Relaxed structures: Im-3m V(110) on I4/mmm Y2BiO2(103)

16 cells of V(110) on 3 of Y2BiO2(103), with [1-1-7] along [3-3-1]; the film is strained by +2.7% and −0.7% in the plane and −1.7% along its normal. The learned potential PET-MAD placed the film on the substrate, for up to three pairs of terminations. DFT then relaxed up to 6 Å on each side of the interface, with the rest of the substrate held and the rest of the film rigid, and the same atoms of each slab alone.

The interface (Bi12O24V96Y24), relaxed in r2SCAN+rVV10:
156
Lattice="-5.7828 -8.8509 0 5.7828 -8.8509 0 0 0 35.84" pbc="T T F"
O 0 -14.027 6.739
O -1.928 -5.176 6.739
O 1.927 -5.176 6.739
Y -1.93 -13.205 7.43
Y 1.925 -13.205 7.43
Y -0.003 -4.354 7.43
Bi -3.87 -10.262 7.548
Bi -0.015 -10.262 7.548
Bi 3.84 -10.262 7.548
Y -0.002 -16.068 7.609
Y -1.93 -7.217 7.609
Y 1.925 -7.217 7.609
O -3.857 -6.386 8.247
O -0.002 -6.386 8.247
O 3.853 -6.386 8.247
O -0.001 -16.418 9.748
O -1.929 -7.567 9.748
O 1.926 -7.567 9.748
Bi 0.001 -12.671 10.435
Y -1.93 -9.69 10.446
Y 1.925 -9.69 10.446
Bi -1.927 -3.82 10.435
Bi 1.928 -3.82 10.435
Y -0.003 -0.839 10.446
Y -3.858 -6.745 10.484
Y -0.003 -6.745 10.484
Y 3.852 -6.745 10.484
O -3.857 -8.843 11.17
O -0.002 -8.843 11.17
O 3.853 -8.843 11.17
O -1.939 -10.157 12.645
O 1.928 -10.165 12.64
O 0.006 -1.309 12.635
Y -1.955 -12.306 13.296
Y 1.931 -12.301 13.262
Y -3.861 -9.309 13.326
Y -0.003 -9.347 13.329
Y 3.861 -9.341 13.325
Y 0.018 -3.452 13.282
Bi -0.03 -15.29 13.357
Bi -1.894 -6.4 13.351
Bi 1.946 -6.5 13.469
O -0.023 -11.482 14.038
O 3.884 -11.473 14.037
O -3.868 -11.428 14.078
O 1.965 -12.899 15.424
O -2.001 -12.887 15.511
O 0.04 -4.085 15.52
Y -3.854 -6.144 16.012
Y 0.008 -6.181 16.098
Y -0.008 -12.098 16.152
Y 3.845 -6.173 16.155
Y -1.923 -3.226 16.156
Y 1.908 -3.127 16.195
Bi -1.988 -8.827 16.443
Bi 1.842 -9.443 16.597
Bi -0.043 -0.338 16.628
O 0.026 -14.243 16.782
O -1.894 -5.245 17.382
O 1.975 -5.329 17.56
V 0.098 -14.225 18.658
V -1.73 -6.931 18.681
V -0.238 -9.15 18.761
V 2.544 -13.584 18.884
V 1.311 -11.335 18.945
V 3.722 -10.711 18.938
V -2.817 -9.966 18.864
V -4.209 -7.765 18.885
V -0.71 -4.314 18.907
V 2.389 -8.454 19.03
V 4.848 -7.978 18.978
V 0.952 -6.454 18.966
V 1.952 -3.828 19.042
V 0.476 -1.808 18.969
V 3.448 -5.842 19.07
V -1.257 -11.923 19.168
V -2.264 -8.407 20.832
V 0.701 -12.809 20.929
V 3.157 -12.263 20.916
V -0.772 -10.548 20.933
V 1.765 -10.017 20.93
V 4.282 -9.508 20.945
V -4.743 -9.002 20.909
V 0.262 -7.845 20.898
V -3.695 -6.231 20.858
V -1.209 -5.677 20.872
V -0.353 -15.595 20.988
V -1.814 -13.353 21.045
V -3.319 -11.179 20.996
V 1.359 -5.116 21.009
V -0.101 -2.94 20.986
V 2.857 -7.257 21.06
V 0.15 -14.236 23.006
V -1.302 -11.992 23.039
V 1.214 -11.453 23.014
V 3.711 -10.914 23.034
V -2.783 -9.775 23.016
V -0.275 -9.237 22.97
V 2.262 -8.702 23.031
V 4.832 -8.167 23.029
V -4.199 -7.579 22.98
V -1.71 -7.035 22.959
V 0.799 -6.49 23.009
V -3.156 -4.835 22.969
V -0.662 -4.277 23.007
V 0.479 -1.507 23.025
V 3.39 -5.93 23.061
V 1.904 -3.711 23.065
V -0.432 -15.615 25.051
V -1.878 -13.403 25.051
V 0.652 -12.85 25.051
V 3.182 -12.296 25.051
V -3.324 -11.19 25.051
V -0.794 -10.637 25.051
V 1.736 -10.084 25.051
V 4.266 -9.53 25.051
V -4.77 -8.977 25.051
V -2.24 -8.424 25.051
V 0.29 -7.871 25.051
V 2.82 -7.318 25.051
V -3.685 -6.211 25.051
V -1.155 -5.658 25.051
V 1.375 -5.105 25.051
V -0.071 -2.892 25.051
V 0.112 -14.239 27.158
V -1.334 -12.027 27.158
V 1.196 -11.473 27.158
V 3.726 -10.92 27.158
V -2.78 -9.814 27.158
V -0.25 -9.261 27.158
V 2.28 -8.707 27.158
V 4.81 -8.154 27.158
V -4.225 -7.601 27.158
V -1.695 -7.048 27.158
V 0.834 -6.495 27.158
V 3.365 -5.942 27.158
V -3.141 -4.835 27.158
V -0.611 -4.282 27.158
V 1.919 -3.729 27.158
V 0.473 -1.516 27.158
V -0.428 -15.625 29.088
V -1.874 -13.412 29.088
V 0.656 -12.859 29.088
V 3.186 -12.306 29.088
V -3.32 -11.2 29.088
V -0.79 -10.646 29.088
V 1.74 -10.093 29.088
V 4.27 -9.54 29.088
V -4.766 -8.987 29.088
V -2.236 -8.434 29.088
V 0.294 -7.881 29.088
V 2.824 -7.327 29.088
V -3.681 -6.221 29.088
V -1.151 -5.668 29.088
V 1.379 -5.115 29.088
V -0.067 -2.902 29.088

The strained slab of Im-3m V(110) alone (V96), relaxed in r2SCAN+rVV10:
96
Lattice="-5.7828 -8.8509 0 5.7828 -8.8509 0 0 0 24" pbc="T T F"
V 0.122 -14.236 6.984
V -1.324 -12.024 6.984
V 1.206 -11.47 6.984
V 3.736 -10.917 6.984
V -2.77 -9.811 6.984
V -0.24 -9.258 6.984
V 2.29 -8.705 6.984
V 4.82 -8.151 6.984
V -4.215 -7.598 6.984
V -1.686 -7.045 6.984
V 0.845 -6.492 6.984
V 3.374 -5.939 6.984
V -3.131 -4.832 6.984
V -0.601 -4.279 6.984
V 1.929 -3.726 6.984
V 0.483 -1.513 6.984
V -0.42 -15.618 8.911
V -1.865 -13.406 8.911
V 0.665 -12.852 8.911
V 3.195 -12.299 8.911
V -3.311 -11.193 8.911
V -0.781 -10.64 8.911
V 1.749 -10.086 8.911
V 4.279 -9.533 8.911
V -4.757 -8.98 8.911
V -2.227 -8.427 8.911
V 0.303 -7.874 8.911
V 2.833 -7.321 8.911
V -3.672 -6.214 8.911
V -1.142 -5.661 8.911
V 1.387 -5.108 8.911
V -0.058 -2.895 8.911
V 0.123 -14.234 10.998
V -1.323 -12.021 10.998
V 1.207 -11.468 10.998
V 3.737 -10.915 10.998
V -2.768 -9.809 10.998
V -0.238 -9.255 10.998
V 2.292 -8.702 10.998
V 4.822 -8.149 10.998
V -4.214 -7.596 10.998
V -1.684 -7.043 10.998
V 0.846 -6.489 10.998
V 3.376 -5.936 10.998
V -3.13 -4.83 10.998
V -0.6 -4.277 10.998
V 1.93 -3.724 10.998
V 0.484 -1.511 10.998
V -0.42 -15.617 13.023
V -1.865 -13.405 13.023
V 0.665 -12.852 13.023
V 3.195 -12.298 13.023
V -3.311 -11.192 13.023
V -0.781 -10.639 13.023
V 1.749 -10.086 13.023
V 4.279 -9.533 13.023
V -4.757 -8.979 13.023
V -2.227 -8.426 13.023
V 0.303 -7.873 13.023
V 2.833 -7.32 13.023
V -3.672 -6.213 13.023
V -1.143 -5.66 13.023
V 1.387 -5.107 13.023
V -0.058 -2.894 13.023
V 0.124 -14.241 15.13
V -1.321 -12.029 15.13
V 1.209 -11.476 15.13
V 3.739 -10.922 15.13
V -2.767 -9.816 15.13
V -0.237 -9.263 15.13
V 2.293 -8.71 15.13
V 4.823 -8.156 15.13
V -4.213 -7.603 15.13
V -1.683 -7.05 15.13
V 0.847 -6.497 15.13
V 3.377 -5.944 15.13
V -3.128 -4.837 15.13
V -0.598 -4.284 15.13
V 1.932 -3.731 15.13
V 0.486 -1.518 15.13
V -0.416 -15.627 17.06
V -1.861 -13.415 17.06
V 0.668 -12.861 17.06
V 3.199 -12.308 17.06
V -3.307 -11.202 17.06
V -0.777 -10.649 17.06
V 1.753 -10.095 17.06
V 4.283 -9.542 17.06
V -4.753 -8.989 17.06
V -2.223 -8.436 17.06
V 0.307 -7.883 17.06
V 2.837 -7.33 17.06
V -3.668 -6.223 17.06
V -1.139 -5.67 17.06
V 1.391 -5.117 17.06
V -0.054 -2.904 17.06
